Relaxed structures from a DFT study of an O vacancy near the interface of monoclinic HfO2(001) on amorphous SiO2

They can include metastable forms and reference structures, such as a clean host or a free molecule. Learned potentials proposed many of the starting structures, and made any amorphous part.

A periodic cell (Hf50O177Si39, charge +1, net moment 1 μB), relaxed in HSE06:
266
Lattice="11.4649 0 0 0.1224 11.5557 0 0 0 26.6217" pbc="T T T"
O 10.456 1.86 0.121
O 0.487 4.104 0.062
O 2.874 8.66 0.116
O 7.913 8.855 0.101
O 3.414 11.338 0.101
O 1.167 6.754 0.209
O 6.137 4.16 0.331
O 2.747 2.317 0.532
O 9.577 5.326 0.5
O 0.573 9.32 0.528
O 7.427 0.265 0.646
Hf 5.658 11.415 0.686
O 5.449 7.014 0.753
Hf 3.542 6.793 0.933
Hf 9.977 9.03 0.97
Hf 0.75 2.246 1.231
Hf 7.739 4.494 1.269
Hf 9.098 0.802 1.421
Hf 4.702 3.206 1.415
Hf 0.1 5.605 1.581
Hf 2.382 10.114 1.569
Hf 6.803 8.004 1.676
O 1.164 0.328 1.792
O 8.284 2.693 1.841
O 3.589 4.92 1.766
O 5.814 9.728 1.878
O 10.6 7.365 2.005
O 5.448 1.461 2.389
O 10.102 10.7 2.409
O 0.878 3.79 2.548
O 7.719 6.176 2.478
O 3.257 8.357 2.579
O 10.792 1.756 2.749
O 8.591 8.679 2.717
O 1.63 6.276 2.837
O 3.836 10.975 2.785
O 6.277 4.025 2.851
O 3.516 2.865 3.241
O 10.283 5.119 3.213
O 8.127 0.569 3.306
O 1.226 9.748 3.287
O 5.87 7.589 3.497
Hf 0.184 0.009 3.662
Hf 7.119 2.293 3.704
Hf 2.591 4.629 3.695
Hf 9.464 6.974 3.705
Hf 4.81 9.351 3.744
Hf 3.945 1.06 4.037
Hf 1.746 7.937 4.133
Hf 8.64 10.305 4.104
Hf 10.828 3.365 4.154
Hf 6.291 5.697 4.182
O 1.909 0.799 4.417
O 6.625 10.058 4.445
O 8.83 3.042 4.528
O 4.295 5.397 4.485
O 11.2 7.555 4.575
O 5.835 1.318 5.059
O 1.277 3.644 5.104
O 8.193 5.937 5.129
O 10.518 10.559 5.06
O 3.619 8.254 5.163
O 11.123 1.478 5.344
O 4.342 10.726 5.339
O 6.582 3.779 5.42
O 2.045 6.079 5.429
O 8.926 8.389 5.366
O 3.572 2.046 5.915
O 1.338 8.977 5.929
O 8.251 11.293 5.945
O 10.472 4.4 5.954
O 5.931 6.576 6.062
Hf 1.568 1.748 6.279
Hf 10.829 8.625 6.332
Hf 6.247 10.979 6.285
Hf 8.463 4.045 6.36
Hf 3.91 6.349 6.376
Hf 9.866 0.44 6.72
Hf 5.286 2.755 6.736
Hf 3.086 9.661 6.734
Hf 0.75 5.062 6.782
Hf 7.681 7.34 6.781
O 6.653 9.1 7.042
O 2.109 11.449 7.047
O 8.931 2.244 7.165
O 4.319 4.525 7.152
O 11.322 6.869 7.257
O 6.178 1.054 7.692
O 1.621 3.358 7.713
O 10.85 10.285 7.658
O 8.555 5.642 7.787
O 3.969 7.957 7.759
O 0.072 1.294 7.947
O 4.758 10.544 7.905
O 6.994 3.614 8.05
O 9.339 8.178 8.01
O 2.423 5.905 8.079
O 8.821 0.115 8.54
O 2.003 9.304 8.531
O 4.245 2.441 8.559
O 11.109 4.696 8.598
O 6.661 7.033 8.685
Hf 5.647 8.809 8.87
Hf 1.091 11.133 8.87
Hf 7.852 1.872 8.964
Hf 3.28 4.192 8.993
Hf 10.213 6.496 9.049
Hf 4.683 0.61 9.303
Hf 9.397 9.839 9.306
Hf 0.083 2.882 9.356
Hf 7.106 5.192 9.444
Hf 2.452 7.545 9.437
O 7.383 9.59 9.589
O 2.689 0.3 9.677
O 5.078 4.936 9.825
O 9.564 2.481 9.888
O 0.518 7.014 9.972
O 11.301 10.084 10.209
O 6.516 0.868 10.324
O 1.914 3.207 10.303
O 8.945 5.413 10.44
O 4.407 7.738 10.368
O 5.097 10.212 10.433
O 0.447 0.991 10.531
O 7.279 3.307 10.681
O 2.834 5.567 10.732
O 9.695 7.931 10.701
O 4.264 1.699 11.109
O 2.078 8.75 11.134
O 9.013 10.869 11.085
O 11.132 3.912 11.228
Hf 2.314 1.25 11.55
Hf 4.76 5.984 11.529
O 6.724 6.131 11.495
Hf 7.046 10.421 11.468
Hf 9.113 3.596 11.655
Hf 0.121 8.242 11.705
Hf 10.788 11.462 11.791
Hf 3.851 9.429 11.852
Hf 5.998 2.119 12.036
Hf 1.353 4.635 11.97
O 7.48 8.698 12.191
Hf 8.471 7.059 12.268
O 3.021 11.115 12.278
O 4.969 3.975 12.59
O 1.447 6.796 12.644
O 9.693 1.611 12.656
O 7.323 0.47 12.754
O 2.471 3.051 12.815
O 11.022 9.809 12.77
O 3.966 7.584 12.978
O 5.432 10.214 12.965
O 0.742 0.7 13.103
O 10.499 7.009 13.07
O 7.65 2.867 13.247
O 9.151 5.009 13.153
Si 8.347 1.442 13.548
Si 3.704 3.77 13.593
O 5.121 1.224 13.68
O 0.303 4.695 13.659
O 3.154 5.319 13.657
Si 2.672 6.883 13.674
Si 10.473 5.582 13.938
Si 5.352 11.265 14.197
O 1.662 9.892 14.279
O 8.329 7.436 14.359
Si 1.033 11.416 14.451
O 3.972 3.188 15.029
O 8.546 0.901 15.07
O 2.257 7.497 15.113
O 6.648 10.826 15.089
O 4.208 10.817 15.232
O 11.066 11.247 15.244
O 1.877 0.559 15.55
O 10.306 5.536 15.558
Si 1.605 8.908 15.567
Si 8.313 7.991 15.811
O 8.906 9.789 15.853
Si 7.91 11.28 15.88
O 11.49 8.797 15.986
Si 10.565 10.091 16.23
Si 3.083 11.16 16.303
O 6.852 8.055 16.438
Si 4.317 3.615 16.547
O 4.265 5.246 16.535
O 2.393 9.724 16.727
O 9.258 7.346 16.964
Si 10.307 6.083 17.074
O 7.489 0.184 17.383
O 3.121 3.035 17.477
O 0.289 6.652 17.509
O 3.517 0.395 17.582
O 4.604 7.651 17.641
O 10.448 10.568 17.736
Si 4.127 6.123 17.885
Si 6.103 8.214 17.857
O 6.2 9.753 18.221
O 9.969 4.979 18.253
Si 2.977 1.705 18.38
O 2.638 6.062 18.413
O 1.43 1.457 18.737
Si 7.064 10.993 18.75
Si 1.188 6.544 18.849
O 5.105 5.416 18.962
O 6.761 7.413 19.096
Si 10.063 10.719 19.311
O 8.454 10.659 19.517
O 1.325 7.962 19.567
O 5.867 0.174 19.661
O 3.922 1.915 19.665
Si 10.681 4.55 19.696
O 10.579 0.55 19.795
O 11.159 3.022 19.83
O 0.525 5.479 19.846
Si 6.14 6.179 19.936
Si 0.363 1.567 19.952
O 10.729 9.495 20.106
O 7.333 5.205 20.335
O 1.779 10.328 20.481
Si 4.817 0.957 20.61
Si 0.761 9.069 20.563
O 9.756 4.815 20.985
O 1.203 1.191 21.31
O 5.327 6.661 21.261
O 3.704 0.113 21.474
O 5.86 1.755 21.521
Si 8.295 4.964 21.61
Si 2.217 11.4 21.627
O 5.204 4.151 22.044
O 0.687 8.553 22.089
O 7.755 3.59 22.312
Si 6.25 2.99 22.455
Si 4.97 5.684 22.505
O 8.233 6.247 22.615
O 3.49 5.814 23.073
O 1.772 10.72 23.054
Si 0.816 9.426 23.444
O 5.944 5.954 23.76
Si 7.359 6.673 23.934
O 10.821 9.877 23.946
O 6.036 2.421 23.955
O 7.095 8.229 24.221
O 10.101 0.733 24.343
O 11.201 3.009 24.427
O 1.691 4.674 24.382
Si 3.198 5.184 24.549
O 8.293 10.423 24.49
O 3.486 1.453 24.61
O 1.374 8.482 24.622
O 10.695 5.527 24.754
Si 9.813 10.788 24.804
Si 4.769 2.436 24.93
O 4.141 3.911 24.918
Si 0.304 4.378 25.074
Si 11.056 1.643 25.224
O 8.122 6.065 25.226
Si 7.265 9.449 25.288
O 1.09 1.104 25.7
O 3.436 6.24 25.688
O 5.938 10.24 25.705
Si 9.645 6.237 25.75
Si 2.726 1.112 26.003
O 10.116 7.738 26.003
Si 1.378 8.239 26.211
O 5.163 1.841 26.403
O 9.965 10.776 26.422

A periodic cell (Hf50O177Si39, charge +1, net moment 1 μB), relaxed in HSE06:
266
Lattice="11.4649 0 0 0.1224 11.5557 0 0 0 26.6217" pbc="T T T"
O 10.455 1.851 0.13
O 0.48 4.094 0.071
O 2.881 8.647 0.116
O 7.91 8.839 0.095
O 3.413 11.328 0.1
O 1.17 6.745 0.201
O 6.148 4.146 0.332
O 2.749 2.309 0.535
O 9.56 5.321 0.482
O 0.578 9.309 0.524
O 7.429 0.249 0.654
O 5.458 6.999 0.749
Hf 5.66 11.404 0.692
Hf 3.551 6.78 0.932
Hf 9.981 9.015 0.964
Hf 0.752 2.235 1.237
Hf 7.748 4.477 1.274
Hf 9.102 0.784 1.425
Hf 4.711 3.193 1.414
Hf 0.107 5.596 1.58
Hf 2.39 10.102 1.568
Hf 6.811 7.987 1.675
O 1.173 0.316 1.794
O 8.29 2.676 1.843
O 3.602 4.91 1.772
O 5.824 9.711 1.879
O 10.604 7.35 1.997
O 5.456 1.45 2.384
O 10.112 10.684 2.412
O 7.728 6.161 2.484
O 0.89 3.777 2.557
O 3.269 8.344 2.579
O 8.6 8.664 2.714
O 10.802 1.744 2.755
O 1.64 6.262 2.833
O 3.85 10.964 2.778
O 6.284 4.011 2.853
O 3.527 2.852 3.243
O 10.294 5.106 3.211
O 8.14 0.555 3.313
O 1.242 9.735 3.288
O 5.873 7.57 3.495
Hf 7.134 2.283 3.707
Hf 2.601 4.614 3.699
Hf 9.474 6.96 3.703
Hf 4.822 9.336 3.741
Hf 0.324 11.553 3.662
Hf 3.96 1.047 4.038
Hf 1.76 7.921 4.132
Hf 8.657 10.287 4.103
Hf 10.842 3.353 4.163
Hf 6.301 5.682 4.185
O 1.927 0.788 4.421
O 6.642 10.034 4.444
O 8.844 3.044 4.521
O 4.308 5.37 4.5
O 11.213 7.546 4.563
O 5.85 1.302 5.05
O 1.296 3.627 5.122
O 8.208 5.92 5.133
O 10.538 10.542 5.057
O 3.636 8.235 5.164
O 11.142 1.462 5.341
O 4.359 10.711 5.334
O 6.597 3.764 5.421
O 2.058 6.061 5.434
O 8.94 8.369 5.366
O 3.591 2.039 5.924
O 1.354 8.952 5.928
O 8.276 11.264 5.95
O 10.492 4.379 5.969
O 5.948 6.565 6.064
Hf 1.586 1.735 6.287
Hf 10.846 8.602 6.33
Hf 6.269 10.953 6.28
Hf 8.477 4.047 6.361
Hf 3.925 6.331 6.383
Hf 9.901 0.413 6.707
Hf 5.309 2.741 6.739
Hf 3.103 9.641 6.731
Hf 0.772 5.045 6.802
Hf 7.699 7.323 6.785
O 2.123 11.427 7.033
O 8.95 2.221 7.127
O 6.674 9.077 7.056
O 4.37 4.525 7.191
O 11.318 6.838 7.241
O 6.205 1.04 7.661
O 10.877 10.261 7.65
O 1.657 3.34 7.753
O 8.573 5.635 7.796
O 3.991 7.936 7.765
O 0.102 1.289 7.946
O 4.781 10.515 7.894
O 9.354 8.168 8.014
O 7.021 3.614 8.051
O 2.446 5.889 8.078
O 8.868 0.098 8.538
O 2.028 9.287 8.52
O 4.283 2.422 8.576
O 11.155 4.691 8.637
O 6.663 7.003 8.701
Hf 7.929 1.869 8.913
Hf 5.65 8.771 8.886
Hf 1.103 11.105 8.855
Hf 3.321 4.185 9.016
Hf 10.226 6.484 9.054
Hf 4.718 0.575 9.27
Hf 9.401 9.816 9.312
Hf 0.167 2.88 9.395
Hf 2.475 7.526 9.448
Hf 7.091 5.188 9.481
O 2.723 0.256 9.65
O 7.395 9.56 9.6
O 9.638 2.497 9.86
O 5.094 4.848 9.942
O 0.513 7.081 9.925
O 6.598 0.838 10.233
O 11.292 10.074 10.199
O 2.025 3.149 10.376
O 4.41 7.691 10.4
O 5.12 10.189 10.421
O 0.477 0.956 10.514
O 8.955 5.397 10.456
O 7.365 3.283 10.628
O 2.826 5.55 10.716
O 9.671 7.915 10.717
O 4.355 1.561 11.123
O 2.087 8.772 11.114
O 8.997 10.865 11.109
O 11.261 3.863 11.303
Hf 2.338 1.181 11.515
Hf 7.044 10.414 11.462
Hf 9.243 3.613 11.641
O 6.7 6.082 11.581
Hf 4.698 5.896 11.688
Hf 0.127 8.219 11.7
Hf 6.156 2.164 11.828
Hf 3.851 9.411 11.835
Hf 10.798 11.437 11.778
Hf 1.582 4.533 12.133
O 7.427 8.694 12.217
Hf 8.448 7.055 12.296
O 2.981 11.075 12.313
O 9.671 1.576 12.623
O 5.042 3.761 12.64
O 1.448 6.831 12.621
O 7.215 0.543 12.764
O 11.014 9.793 12.762
O 2.616 2.799 12.937
O 5.405 10.394 12.929
O 3.983 7.699 13.018
O 0.689 0.701 13.1
O 10.5 7.017 13.084
O 7.676 2.899 13.196
O 9.23 4.981 13.157
O 3.264 5.388 13.401
Si 8.334 1.468 13.524
Si 2.692 6.902 13.642
O 4.933 1.432 13.708
Si 4.081 2.91 13.659
O 0.39 4.718 13.705
Si 10.535 5.59 13.935
Si 5.276 11.384 14.181
O 1.607 9.937 14.303
O 8.323 7.444 14.368
Si 0.958 11.442 14.463
O 8.534 0.927 15.042
O 2.228 7.531 15.079
O 6.56 11.016 15.097
O 4.008 3.241 15.206
O 4.12 10.944 15.176
O 11.003 11.264 15.276
O 1.788 0.624 15.557
O 10.325 5.548 15.55
Si 1.589 8.934 15.571
Si 8.311 7.989 15.823
O 8.85 9.823 15.859
Si 7.879 11.335 15.876
O 11.48 8.834 16.042
Si 3.008 4.05 16.201
Si 10.522 10.108 16.274
Si 3.018 11.239 16.294
O 6.849 8.018 16.447
O 3.817 5.426 16.515
O 2.396 9.777 16.715
O 9.304 7.378 16.956
Si 10.346 6.099 17.059
O 7.468 0.246 17.376
O 3.49 0.527 17.518
O 2.876 3.167 17.548
O 0.369 6.589 17.478
O 4.576 7.699 17.642
O 10.376 10.566 17.786
Si 4.037 6.189 17.908
Si 6.086 8.225 17.855
O 9.969 5.019 18.245
O 6.216 9.775 18.159
Si 2.9 1.786 18.365
O 2.668 6.209 18.72
Si 7.003 11.048 18.725
O 1.393 1.379 18.763
O 5.143 5.413 18.796
Si 1.145 6.626 18.904
O 6.731 7.439 19.11
Si 9.975 10.809 19.35
O 1.113 8.107 19.482
O 8.367 10.758 19.547
O 5.743 0.195 19.581
O 3.871 2.006 19.631
Si 10.664 4.598 19.695
O 10.483 0.665 19.775
O 11.233 3.101 19.786
O 0.436 5.605 19.913
Si 6.103 6.152 19.867
Si 0.323 1.606 19.954
O 10.618 9.64 20.238
O 7.288 5.182 20.298
O 1.711 10.388 20.485
Si 4.749 1.014 20.56
Si 0.661 9.159 20.582
O 9.704 4.769 20.967
O 5.238 6.596 21.174
O 1.121 1.232 21.339
O 3.637 0.189 21.443
O 5.843 1.757 21.461
Si 8.246 4.957 21.58
Si 2.16 11.453 21.631
O 5.149 4.12 22.042
O 0.674 8.577 22.086
O 7.708 3.596 22.304
Si 6.213 2.972 22.432
Si 4.929 5.665 22.463
O 8.207 6.259 22.56
O 3.466 5.806 23.072
O 1.75 10.747 23.058
Si 0.813 9.438 23.449
O 5.929 5.97 23.692
O 6.013 2.372 23.921
Si 7.347 6.676 23.891
O 10.817 9.871 23.962
O 7.084 8.227 24.208
O 10.093 0.728 24.351
O 11.19 3.002 24.436
O 1.701 4.637 24.401
Si 3.203 5.167 24.549
O 8.287 10.417 24.495
O 3.471 1.447 24.61
O 1.385 8.488 24.617
O 10.708 5.524 24.75
Si 9.806 10.783 24.811
Si 4.764 2.416 24.92
O 4.162 3.902 24.908
Si 0.304 4.367 25.08
Si 11.051 1.635 25.232
O 8.127 6.058 25.169
Si 7.259 9.438 25.286
O 1.085 1.098 25.708
O 3.443 6.222 25.689
Si 9.637 6.23 25.73
O 5.934 10.23 25.709
Si 2.722 1.104 26.007
O 10.11 7.729 25.995
Si 1.386 8.231 26.206
O 5.165 1.828 26.395
O 9.961 10.769 26.43

A periodic cell (Hf50O177Si39), relaxed in HSE06:
266
Lattice="11.4649 0 0 0.1224 11.5557 0 0 0 26.6217" pbc="T T T"
O 10.502 1.829 0.106
O 0.538 4.081 0.053
O 2.875 8.645 0.082
O 7.945 8.843 0.113
O 3.458 11.325 0.097
O 1.174 6.741 0.206
O 6.15 4.155 0.308
O 2.784 2.299 0.513
O 9.653 5.292 0.544
O 0.59 9.312 0.505
O 7.459 0.265 0.614
Hf 5.692 11.411 0.676
O 5.449 7.028 0.764
Hf 3.54 6.788 0.954
Hf 10.001 9.021 0.975
Hf 0.787 2.236 1.224
Hf 7.752 4.496 1.244
Hf 9.123 0.798 1.406
Hf 4.722 3.197 1.389
Hf 2.404 10.1 1.55
Hf 0.133 5.591 1.588
Hf 6.819 8 1.679
O 1.197 0.32 1.782
O 8.31 2.695 1.812
O 3.615 4.907 1.763
O 5.854 9.742 1.891
O 10.633 7.36 2.01
O 5.468 1.454 2.36
O 10.125 10.699 2.396
O 0.909 3.781 2.545
O 7.743 6.174 2.461
O 3.282 8.365 2.565
O 10.823 1.751 2.741
O 8.617 8.674 2.723
O 6.303 4.027 2.824
O 1.681 6.278 2.822
O 3.85 10.966 2.789
O 3.541 2.857 3.229
O 10.333 5.125 3.238
O 8.14 0.565 3.281
O 1.243 9.741 3.267
O 5.887 7.589 3.493
Hf 0.214 0.005 3.655
Hf 7.143 2.298 3.686
Hf 2.62 4.623 3.698
Hf 9.495 6.975 3.712
Hf 4.833 9.356 3.748
Hf 3.966 1.058 4.032
Hf 1.765 7.939 4.133
Hf 8.663 10.308 4.099
Hf 10.858 3.358 4.16
Hf 6.314 5.696 4.176
O 1.933 0.792 4.417
O 8.854 3.042 4.509
O 4.32 5.398 4.481
O 6.653 10.036 4.462
O 11.224 7.566 4.57
O 5.858 1.325 5.033
O 10.541 10.562 5.046
O 1.304 3.643 5.106
O 8.214 5.939 5.116
O 3.638 8.259 5.159
O 11.153 1.473 5.343
O 6.602 3.786 5.381
O 2.064 6.082 5.415
O 8.953 8.392 5.376
O 4.377 10.727 5.353
O 3.591 2.05 5.902
O 1.359 8.979 5.92
O 8.278 11.311 5.922
O 10.495 4.386 5.96
O 5.954 6.601 6.051
Hf 1.592 1.742 6.29
Hf 8.479 4.062 6.343
Hf 10.85 8.627 6.347
Hf 6.281 10.969 6.296
Hf 3.925 6.365 6.376
Hf 9.901 0.424 6.715
Hf 5.313 2.759 6.714
Hf 3.101 9.662 6.749
Hf 0.77 5.069 6.792
Hf 7.697 7.358 6.792
O 8.971 2.244 7.14
O 4.356 4.538 7.136
O 6.717 9.136 7.11
O 2.134 11.453 7.052
O 11.308 6.859 7.237
O 10.873 10.285 7.647
O 6.201 1.056 7.656
O 1.645 3.357 7.719
O 8.566 5.662 7.766
O 3.995 7.964 7.768
O 4.78 10.521 7.936
O 0.097 1.291 7.961
O 7.017 3.63 7.982
O 2.442 5.922 8.039
O 9.351 8.2 8.041
O 8.814 0.082 8.516
O 4.273 2.437 8.533
O 2.001 9.306 8.511
O 11.151 4.709 8.624
O 6.666 7.045 8.678
Hf 7.902 1.874 8.898
Hf 5.665 8.814 8.946
Hf 1.078 11.116 8.888
Hf 3.315 4.211 8.971
Hf 10.227 6.516 9.069
Hf 4.685 0.6 9.283
Hf 0.149 2.893 9.385
Hf 7.097 5.211 9.424
Hf 9.368 9.841 9.368
Hf 2.485 7.558 9.454
O 2.691 0.261 9.679
O 7.384 9.54 9.747
O 5.092 4.913 9.838
O 9.628 2.425 9.887
O 0.519 7.115 9.92
O 11.239 10.147 10.21
O 6.574 0.842 10.25
O 2.013 3.182 10.318
O 8.957 5.372 10.387
O 4.418 7.745 10.388
O 7.324 3.292 10.511
O 5.13 10.234 10.523
O 0.455 0.999 10.572
O 2.83 5.6 10.628
O 9.686 7.914 10.74
O 4.3 1.627 11.052
O 2.103 8.839 11.111
O 8.954 10.974 11.147
O 11.238 3.867 11.26
Hf 2.315 1.218 11.547
O 6.714 6.129 11.512
Hf 9.196 3.632 11.583
Hf 4.71 5.923 11.61
Hf 7.052 10.469 11.62
Hf 0.108 8.256 11.711
Hf 6.112 2.199 11.774
Hf 10.609 0.002 11.86
Hf 3.845 9.465 11.905
Hf 1.542 4.593 12.028
O 4.994 3.864 12.424
Hf 8.406 7.041 12.394
O 7.518 8.769 12.39
O 3.018 11.141 12.351
O 1.461 6.849 12.543
O 10.999 9.846 12.703
O 7.171 0.7 12.903
O 9.597 1.659 12.873
O 2.534 2.911 12.887
O 7.579 3.107 13.01
O 3.993 7.692 12.992
O 9.339 4.955 13.077
O 5.446 10.517 13.1
O 0.695 0.657 13.168
O 10.487 7.074 13.182
O 3.284 5.367 13.268
Si 4.011 3.154 13.532
O 4.716 1.602 13.561
Si 2.706 6.858 13.572
Si 8.184 1.758 13.685
O 0.464 4.779 13.653
Si 10.577 5.579 13.934
Si 4.975 0.072 14.228
O 1.583 9.796 14.255
O 8.086 6.932 14.377
Si 0.825 11.266 14.468
O 4.178 3.6 15.032
O 2.264 7.362 15.041
O 10.775 11.024 15.04
O 3.892 11.011 15.073
O 8.017 1.849 15.307
O 6.025 0.362 15.409
O 10.384 5.353 15.529
Si 1.577 8.752 15.51
O 8.939 9.139 15.539
O 1.502 0.349 15.745
Si 8.256 7.673 15.779
O 11.492 8.621 15.917
Si 10.34 9.775 15.985
Si 6.672 1.57 16.265
Si 2.881 11.041 16.315
Si 4.833 3.399 16.497
O 6.814 7.844 16.456
O 2.433 9.511 16.662
O 4.968 4.95 16.979
O 9.112 6.94 16.976
Si 10.298 5.851 17.06
O 3.623 2.753 17.359
O 0.248 6.5 17.502
O 10.262 10.319 17.482
O 3.367 0.167 17.631
O 4.625 7.594 17.628
O 7 0.9 17.72
Si 6.086 8.308 17.798
O 6.277 9.91 17.855
Si 4.281 6.038 17.983
O 2.688 5.91 18.142
O 10.029 4.718 18.229
Si 3.09 1.6 18.338
O 1.519 1.718 18.661
Si 1.259 6.344 18.747
Si 6.971 11.124 18.681
Si 10.055 10.613 19.037
O 6.643 7.744 19.227
O 8.449 10.765 19.27
O 10.74 0.399 19.407
O 4.979 5.694 19.391
O 1.325 7.727 19.569
O 3.978 1.707 19.665
Si 10.73 4.4 19.689
O 0.671 5.201 19.726
Si 0.396 1.479 19.812
O 10.733 9.413 19.905
O 5.939 11.361 19.9
O 11.043 2.85 19.962
Si 6.167 6.488 20.124
O 7.421 5.516 20.353
O 1.814 10.122 20.43
Si 0.718 8.917 20.458
Si 4.809 0.782 20.687
O 9.814 4.856 20.946
O 1.183 0.999 21.166
O 5.811 1.738 21.502
Si 8.349 5.016 21.574
O 5.524 6.876 21.568
Si 2.184 11.233 21.563
O 3.786 11.55 21.553
O 5.242 4.229 21.996
O 0.548 8.47 22.014
O 7.751 3.589 22.129
Si 6.245 3.013 22.366
Si 5.054 5.721 22.602
O 8.316 6.162 22.741
O 1.695 10.601 22.994
O 3.553 5.843 23.118
Si 0.736 9.318 23.38
O 6.056 2.479 23.893
O 6.009 5.819 23.902
O 10.764 9.795 23.924
Si 7.402 6.591 24.025
O 10.148 0.686 24.329
O 7.13 8.157 24.269
O 11.246 2.972 24.421
O 1.7 4.685 24.353
O 8.282 10.408 24.491
O 3.533 1.424 24.588
Si 3.212 5.173 24.561
O 1.327 8.408 24.581
O 10.7 5.483 24.767
Si 9.812 10.752 24.791
Si 4.806 2.429 24.895
O 4.128 3.882 24.922
Si 0.332 4.35 25.067
Si 11.102 1.599 25.21
Si 7.282 9.411 25.298
O 8.143 6.019 25.353
O 1.137 1.067 25.68
O 3.441 6.205 25.721
O 5.951 10.195 25.717
Si 9.691 6.204 25.795
Si 2.772 1.093 25.983
O 10.145 7.712 26.015
Si 1.377 8.219 26.182
O 5.21 1.831 26.365
O 9.978 10.752 26.407
